Relaxed surfaces of GaZr6N4 (Cmcm)

Miller indices refer to the conventional cell with roughly a = 3.4 Å, b = 11.1 Å, c = 17.3 Å. A slab's termination, or an adsorbate's site, needn't be the most stable one. Unless it was free, the lattice is the bulk crystal's, which may come from another functional.

A (130) slab with GaN2Zr6 beyond the crystal's formula (Ga10N38Zr60), relaxed in r2SCAN:
108
Lattice="7.4388 0 0 0 17.1482 0 0 0 27.4299" pbc="T T F"
Ga 1.194 4.291 7.338
Zr 3.901 4.279 7.824
Zr 6.556 2.529 7.919
Zr 6.549 6.049 7.884
N 4.407 2.094 8.151
N 4.415 6.487 8.162
Zr 2.325 7.087 8.522
N 7.414 0.682 8.593
Zr 2.244 1.429 8.551
Zr 5.186 0.06 8.995
Zr 5.112 8.543 9
N 2.917 9.17 9.024
N 2.916 16.536 9.036
Zr 0.622 9.949 9.373
N 5.888 10.649 9.36
N 5.897 15.075 9.389
Zr 0.599 15.889 9.359
Ga 1.6 12.844 9.529
Zr 3.736 11.115 9.678
Zr 6.351 12.864 9.737
Zr 3.736 14.626 9.671
Ga 6.523 4.298 10.006
Zr 1.769 4.299 10.152
Zr 4.379 2.61 10.404
Zr 4.393 5.975 10.4
N 2.19 2.065 10.625
N 2.197 6.507 10.64
Zr 7.397 1.471 10.879
Zr 7.392 7.09 10.886
N 5.186 0.655 11.114
N 5.152 7.918 11.142
Zr 2.924 -0.001 11.302
Zr 2.897 8.587 11.285
N 0.666 9.192 11.46
N 0.664 16.509 11.456
Zr 5.891 9.981 11.659
Zr 5.862 15.729 11.699
N 3.664 10.649 11.865
N 3.658 15.07 11.86
Zr 1.479 11.214 12.09
Zr 1.487 14.508 12.119
Zr 4.122 12.854 12.227
Ga 6.77 12.869 12.421
Ga 4.256 4.297 12.562
Zr 6.938 4.288 12.682
Zr 2.114 2.59 12.799
Zr 2.117 5.995 12.818
N 7.379 2.071 13.118
N 7.378 6.497 13.106
Zr 5.178 1.421 13.34
Zr 5.188 7.167 13.342
N 2.936 0.649 13.528
N 2.94 7.918 13.526
Zr 0.688 0 13.715
Zr 0.688 8.574 13.715
N 5.874 9.23 13.904
N 5.878 16.499 13.902
Zr 3.626 9.981 14.088
Zr 3.636 15.727 14.089
N 1.436 10.651 14.324
N 1.435 15.077 14.312
Zr 6.697 11.153 14.611
Zr 6.7 14.558 14.631
Zr 1.876 12.86 14.748
Ga 4.558 12.851 14.868
Ga 2.044 4.279 15.009
Zr 4.692 4.294 15.203
Zr 7.327 2.64 15.311
Zr 7.335 5.934 15.34
N 5.156 2.078 15.57
N 5.15 6.499 15.565
Zr 2.952 1.419 15.731
Zr 2.923 7.167 15.771
N 0.711 0.64 15.974
N 0.709 7.956 15.97
Zr 5.89 0.001 16.128
Zr 5.917 8.562 16.145
N 3.662 9.23 16.288
N 3.629 16.493 16.316
Zr 1.422 10.058 16.544
Zr 1.417 15.677 16.551
N 6.617 10.641 16.79
N 6.625 15.084 16.805
Zr 4.421 11.174 17.03
Zr 4.435 14.538 17.026
Zr 7.045 12.849 17.278
Ga 2.291 12.851 17.424
Zr 2.463 4.284 17.693
Zr 5.078 2.522 17.759
Zr 5.078 6.033 17.752
Ga 7.214 4.304 17.9
N 2.917 2.073 18.041
Zr 0.776 1.26 18.071
N 2.926 6.499 18.07
Zr 0.753 7.2 18.057
N 5.898 0.613 18.394
N 5.897 7.978 18.406
Zr 3.702 8.605 18.43
Zr 3.628 17.088 18.435
N 1.4 16.466 18.837
Zr 6.489 10.061 18.908
Zr 6.57 15.719 18.879
N 4.399 10.662 19.268
N 4.407 15.054 19.279
Zr 2.265 11.099 19.546
Zr 2.258 14.619 19.511
Zr 4.913 12.869 19.605
Ga 0.181 12.858 20.092

A (130) slab with GaN4Zr4 beyond the crystal's formula (Ga10N40Zr58), relaxed in r2SCAN:
108
Lattice="7.4388 0 0 0 17.1482 0 0 0 27.4299" pbc="T T F"
Ga 1.099 4.287 7.525
Zr 6.455 2.397 7.878
Zr 6.455 6.177 7.878
N 4.433 1.793 8.187
N 4.433 6.781 8.187
Zr 2.264 1.334 8.516
Zr 2.264 7.24 8.516
N 7.371 0.619 8.59
N 7.371 7.955 8.59
Zr 5.181 8.662 9.032
Zr 5.181 17.06 9.032
N 2.896 9.253 9.065
N 2.896 16.469 9.065
Zr 0.602 9.908 9.386
N 5.882 10.74 9.426
N 5.882 14.982 9.426
Zr 0.602 15.814 9.386
Ga 1.58 12.861 9.545
Zr 3.711 11.158 9.759
Zr 6.364 12.861 9.831
Zr 3.711 14.564 9.759
Ga 6.548 4.287 9.871
Zr 4.411 2.615 10.238
Zr 1.761 4.287 10.199
Zr 4.411 5.959 10.238
N 2.209 2.051 10.538
N 2.209 6.523 10.538
Zr 7.405 1.431 10.853
Zr 7.405 7.143 10.853
N 5.168 0.661 11.082
N 5.168 7.913 11.082
Zr 2.923 8.589 11.295
Zr 2.923 17.133 11.295
N 0.662 9.234 11.465
N 0.662 16.489 11.465
Zr 5.863 10 11.737
Zr 5.863 15.722 11.737
N 3.658 10.671 11.934
N 3.658 15.051 11.934
Zr 1.476 11.221 12.172
Zr 1.476 14.501 12.172
Zr 4.119 12.861 12.348
Ga 4.233 4.287 12.43
Ga 6.771 12.861 12.518
Zr 6.938 4.287 12.597
Zr 2.115 2.557 12.739
Zr 2.115 6.017 12.739
N 7.376 2.073 13.071
N 7.376 6.501 13.071
Zr 5.186 1.415 13.294
Zr 5.186 7.159 13.294
N 2.947 0.647 13.511
N 2.947 7.927 13.511
Zr 0.688 0 13.715
Zr 0.688 8.574 13.715
N 5.867 9.221 13.919
N 5.867 16.501 13.919
Zr 3.628 9.989 14.136
Zr 3.628 15.733 14.136
N 1.438 10.647 14.359
N 1.438 15.075 14.359
Zr 6.7 11.131 14.691
Zr 6.7 14.591 14.691
Zr 1.876 12.861 14.833
Ga 2.043 4.287 14.911
Ga 4.581 12.861 15
Zr 4.695 4.287 15.082
Zr 7.338 2.647 15.258
Zr 7.338 5.927 15.258
N 5.156 2.097 15.496
N 5.156 6.477 15.496
Zr 2.951 1.426 15.693
Zr 2.951 7.148 15.693
N 0.713 0.659 15.965
N 0.713 7.915 15.965
Zr 5.891 0.015 16.134
Zr 5.891 8.559 16.134
N 3.646 9.235 16.348
N 3.646 16.487 16.348
Zr 1.409 10.005 16.577
Zr 1.409 15.718 16.577
N 6.605 10.626 16.892
N 6.605 15.097 16.892
Zr 4.403 11.189 17.192
Zr 7.053 12.861 17.23
Zr 4.403 14.533 17.192
Zr 2.45 4.287 17.599
Ga 2.266 12.861 17.559
Zr 5.103 2.584 17.67
Zr 5.103 5.99 17.67
Ga 7.234 4.287 17.885
Zr 0.773 1.334 18.044
N 2.932 2.166 18.004
N 2.932 6.408 18.004
Zr 0.773 7.24 18.044
Zr 3.633 0.088 18.398
N 5.918 0.679 18.364
N 5.918 7.895 18.364
Zr 3.633 8.486 18.398
N 1.443 9.193 18.84
N 1.443 16.529 18.84
Zr 6.55 9.908 18.914
Zr 6.55 15.814 18.914
N 4.381 10.367 19.243
N 4.381 15.355 19.243
Zr 2.359 10.971 19.551
Zr 2.359 14.752 19.551
Ga 0.277 12.861 19.905

A (130) slab with Ga2 beyond the crystal's formula (Ga12N40Zr60), relaxed in r2SCAN:
112
Lattice="7.4388 0 0 0 17.1482 0 0 0 27.4299" pbc="T T F"
Ga 1.142 4.287 7.324
Zr 3.867 4.287 7.834
Ga 1.544 12.861 7.789
Zr 6.534 2.473 7.874
Zr 6.534 6.101 7.874
N 4.386 2.086 8.13
N 4.386 6.488 8.13
Zr 2.247 1.424 8.54
Zr 2.247 7.15 8.54
N 7.399 0.644 8.572
N 7.399 7.93 8.572
Zr 5.166 0.035 8.986
Zr 5.166 8.539 8.986
N 2.927 9.173 9.054
N 2.927 16.549 9.054
Zr 0.604 9.886 9.314
Zr 0.604 15.836 9.314
N 5.873 10.641 9.409
N 5.873 15.081 9.409
Zr 3.692 11.134 9.611
Zr 6.359 12.861 9.59
Zr 3.692 14.588 9.611
Ga 6.532 4.287 9.925
Zr 1.775 4.287 10.146
Ga 1.589 12.861 10.176
Zr 4.392 2.617 10.387
Zr 4.392 5.957 10.387
N 2.197 2.057 10.616
N 2.197 6.518 10.616
Zr 7.403 1.479 10.849
Zr 7.403 7.095 10.849
N 5.172 0.619 11.085
N 5.172 7.955 11.085
Zr 2.919 0.004 11.305
Zr 2.919 8.57 11.305
N 0.655 9.223 11.412
N 0.655 16.499 11.412
Zr 5.851 10.027 11.702
Zr 5.851 15.695 11.702
N 3.668 10.633 11.843
N 3.668 15.089 11.843
Zr 1.487 11.14 12.238
Zr 4.068 12.861 12.214
Zr 1.487 14.583 12.238
Ga 6.762 12.861 12.352
Ga 4.252 4.287 12.574
Zr 6.921 4.287 12.601
Zr 2.106 2.6 12.796
Zr 2.106 5.974 12.796
N 7.376 2.06 13.044
N 7.376 6.514 13.044
Zr 5.161 1.421 13.316
Zr 5.161 7.153 13.316
N 2.957 0.657 13.535
N 2.957 7.918 13.535
Zr 0.688 0 13.715
Zr 0.688 8.574 13.715
N 5.857 9.231 13.895
N 5.857 16.492 13.895
Zr 3.653 9.995 14.114
Zr 3.653 15.727 14.114
N 1.438 10.635 14.386
N 1.438 15.088 14.386
Zr 6.709 11.174 14.634
Zr 6.709 14.548 14.634
Zr 1.894 12.861 14.829
Ga 4.562 12.861 14.856
Ga 2.053 4.287 15.078
Zr 7.327 2.566 15.192
Zr 4.746 4.287 15.216
Zr 7.327 6.009 15.192
N 5.146 2.059 15.586
N 5.146 6.515 15.586
Zr 2.963 1.453 15.728
Zr 2.963 7.121 15.728
N 0.721 0.649 16.018
N 0.721 7.925 16.018
Zr 5.895 8.578 16.125
Zr 5.895 17.145 16.125
N 3.642 9.193 16.345
N 3.642 16.529 16.345
Zr 1.411 10.053 16.581
Zr 1.411 15.669 16.581
N 6.617 10.631 16.814
N 6.617 15.092 16.814
Zr 4.422 11.191 17.043
Zr 4.422 14.531 17.043
Ga 7.225 4.287 17.254
Zr 7.039 12.861 17.284
Ga 2.282 12.861 17.505
Zr 5.122 2.56 17.819
Zr 2.456 4.287 17.84
Zr 5.122 6.014 17.819
N 2.942 2.067 18.021
N 2.942 6.507 18.021
Zr 0.771 1.312 18.116
Zr 0.771 7.262 18.116
N 5.887 0.599 18.376
N 5.887 7.975 18.376
Zr 3.648 8.609 18.444
Zr 3.648 17.113 18.444
N 1.415 9.218 18.858
Zr 6.567 9.998 18.89
Zr 6.567 15.724 18.89
N 1.415 16.504 18.858
N 4.428 10.66 19.3
N 4.428 15.062 19.3
Ga 7.27 4.287 19.641
Zr 2.28 11.047 19.556
Zr 4.947 12.861 19.596
Zr 2.28 14.675 19.556
Ga 0.233 12.861 20.106

A (130) slab with N8Zr12 beyond the crystal's formula (Ga8N40Zr60), relaxed in r2SCAN:
108
Lattice="7.4388 0 0 0 17.1482 0 0 0 27.0371" pbc="T T F"
Zr 6.791 4.287 7.642
Zr 2.037 2.541 7.746
Zr 2.037 6.033 7.746
N 7.363 2.071 7.952
N 7.363 6.503 7.952
N 2.926 0.679 8.385
Zr 5.191 1.352 8.38
Zr 5.191 7.223 8.38
N 2.926 7.895 8.385
Zr 0.708 0.049 8.807
Zr 0.708 8.525 8.807
N 5.861 9.205 8.859
N 5.861 16.517 8.859
Zr 3.532 9.859 9.175
N 1.405 10.663 9.193
N 1.405 15.06 9.193
Zr 3.532 15.864 9.175
Ga 4.556 12.861 9.371
Zr 6.689 11.106 9.486
Zr 6.689 14.616 9.486
Zr 1.866 12.861 9.579
Ga 2.002 4.287 9.797
Zr 4.665 4.287 9.779
Zr 7.298 2.615 10.204
Zr 7.298 5.959 10.204
N 5.114 2.059 10.413
N 5.114 6.515 10.413
Zr 2.884 1.456 10.672
Zr 2.884 7.118 10.672
N 0.676 0.644 10.924
N 0.676 7.93 10.924
Zr 5.868 8.579 11.12
Zr 5.868 17.143 11.12
N 3.602 9.219 11.273
N 3.602 16.503 11.273
Zr 1.362 10.006 11.521
Zr 1.362 15.716 11.521
N 6.597 10.65 11.674
N 6.597 15.072 11.674
Zr 4.428 11.21 11.943
Zr 4.428 14.512 11.943
Zr 7.054 12.861 12.015
Ga 2.274 12.861 12.259
Ga 7.203 4.287 12.379
Zr 2.429 4.287 12.47
Zr 5.045 2.599 12.563
Zr 5.045 5.975 12.563
N 2.88 2.073 12.904
N 2.88 6.501 12.904
Zr 0.672 1.431 13.135
Zr 0.672 7.143 13.135
N 5.87 0.652 13.334
N 5.87 7.922 13.334
Zr 3.626 0 13.519
Zr 3.626 8.574 13.519
N 1.382 9.226 13.703
N 1.382 16.496 13.703
Zr 6.579 10.005 13.902
Zr 6.579 15.717 13.902
N 4.371 10.647 14.133
N 4.371 15.076 14.133
Zr 2.206 11.173 14.474
Zr 2.206 14.549 14.474
Zr 4.823 12.861 14.568
Ga 0.048 12.861 14.659
Ga 4.977 4.287 14.778
Zr 0.197 4.287 15.022
Zr 2.823 2.636 15.094
Zr 2.823 5.938 15.094
N 0.654 2.076 15.363
N 0.654 6.498 15.363
Zr 5.889 1.432 15.516
Zr 5.889 7.142 15.516
N 3.65 0.645 15.764
N 3.65 7.929 15.764
Zr 1.383 0.005 15.917
Zr 1.383 8.569 15.917
N 6.575 9.218 16.113
N 6.575 16.504 16.113
Zr 4.367 10.03 16.365
Zr 4.367 15.692 16.365
N 2.137 10.633 16.625
N 2.137 15.089 16.625
Zr 7.392 11.189 16.833
Zr 7.392 14.533 16.833
Ga 5.249 12.861 17.24
Zr 2.587 12.861 17.258
Zr 5.385 4.287 17.458
Zr 0.562 2.532 17.551
Zr 0.562 6.042 17.551
Ga 2.695 4.287 17.667
N 5.846 2.089 17.844
N 5.846 6.486 17.844
Zr 3.719 1.285 17.863
Zr 3.719 7.29 17.863
N 1.39 0.631 18.179
N 1.39 7.943 18.179
Zr 6.544 8.623 18.231
Zr 6.544 17.099 18.231
N 4.325 9.254 18.653
Zr 2.06 9.926 18.657
Zr 2.06 15.797 18.657
N 4.325 16.469 18.653
N 7.327 10.645 19.085
N 7.327 15.077 19.085
Zr 5.214 11.115 19.291
Zr 5.214 14.607 19.291
Zr 0.461 12.861 19.395

A (130) slab with GaN4Zr4 beyond the crystal's formula (Ga10N40Zr58), relaxed in r2SCAN:
108
Lattice="7.4388 0 0 0 17.1482 0 0 0 27.4299" pbc="T T F"
Ga 1.096 4.281 7.525
Zr 3.871 4.454 7.829
Zr 6.515 2.366 7.86
N 4.388 2.078 8.097
N 4.198 6.531 8.287
N 7.426 0.635 8.6
Zr 2.293 1.439 8.558
Zr 2.093 7.176 8.596
N 7.409 8.004 8.753
Zr 5.275 8.372 8.92
Zr 5.167 0.002 9.014
N 2.884 9.18 9.069
N 2.926 16.527 9.058
Zr 0.591 9.921 9.414
N 5.904 10.627 9.385
N 5.909 15.056 9.39
Zr 0.622 15.861 9.378
Ga 1.62 12.851 9.573
Ga 6.583 4.39 9.682
Zr 3.759 11.068 9.671
Zr 6.356 12.892 9.713
Zr 3.735 14.604 9.704
Zr 1.799 4.253 10.24
Zr 4.471 2.66 10.331
Zr 4.336 5.956 10.413
N 2.235 2.048 10.627
N 2.151 6.505 10.634
Zr 7.399 1.475 10.866
Zr 7.423 7.178 10.887
N 5.181 0.649 11.108
N 5.197 7.894 11.056
Zr 2.936 8.578 11.285
Zr 2.928 17.146 11.317
N 0.676 9.234 11.486
N 0.676 16.51 11.458
Zr 5.853 9.968 11.657
Zr 5.875 15.714 11.714
N 3.673 10.656 11.877
N 3.658 15.073 11.887
Zr 1.506 11.217 12.165
Zr 1.484 14.486 12.164
Zr 4.119 12.859 12.256
Ga 6.763 12.853 12.399
Ga 4.231 4.274 12.542
Zr 6.903 4.288 12.529
Zr 2.104 2.59 12.809
Zr 2.103 6.013 12.822
N 7.375 2.077 13.088
N 7.36 6.483 13.087
Zr 5.18 1.435 13.32
Zr 5.182 7.175 13.321
N 2.945 0.646 13.525
N 2.933 7.923 13.534
Zr 0.688 0 13.715
Zr 0.688 8.574 13.715
N 5.881 9.225 13.896
N 5.869 16.502 13.905
Zr 3.632 9.974 14.109
Zr 3.634 15.714 14.11
N 1.454 10.665 14.342
N 1.439 15.072 14.342
Zr 6.711 11.135 14.608
Zr 6.71 14.558 14.621
Zr 1.911 12.86 14.901
Ga 4.583 12.874 14.888
Ga 2.051 4.295 15.031
Zr 4.695 4.29 15.174
Zr 7.33 2.663 15.266
Zr 7.309 5.931 15.265
N 5.156 2.075 15.543
N 5.141 6.493 15.553
Zr 2.939 1.434 15.715
Zr 2.961 7.181 15.773
N 0.7 7.914 15.944
N 0.7 0.639 15.972
Zr 5.886 0.002 16.113
Zr 5.878 8.57 16.145
N 3.634 16.5 16.322
N 3.617 9.254 16.374
Zr 1.391 9.97 16.543
Zr 1.415 15.673 16.563
N 6.663 10.643 16.796
N 6.579 15.1 16.803
Zr 4.478 11.192 17.017
Zr 4.343 14.489 17.099
Zr 7.015 12.895 17.19
Zr 5.079 2.544 17.726
Zr 2.458 4.256 17.717
Ga 2.231 12.758 17.748
Zr 5.055 6.081 17.759
Ga 7.194 4.297 17.857
N 2.905 2.092 18.04
N 2.91 6.521 18.045
Zr 0.784 7.227 18.016
Zr 0.753 1.288 18.052
Zr 3.647 -0.002 18.416
N 5.888 0.622 18.372
N 5.93 7.968 18.361
Zr 3.539 8.776 18.51
N 1.405 9.144 18.677
Zr 6.721 9.972 18.834
N 1.388 16.513 18.83
Zr 6.521 15.709 18.872
N 4.616 10.617 19.143
N 4.426 15.07 19.333
Zr 4.943 12.694 19.6
Zr 2.299 14.783 19.57
Ga 0.279 12.867 19.905
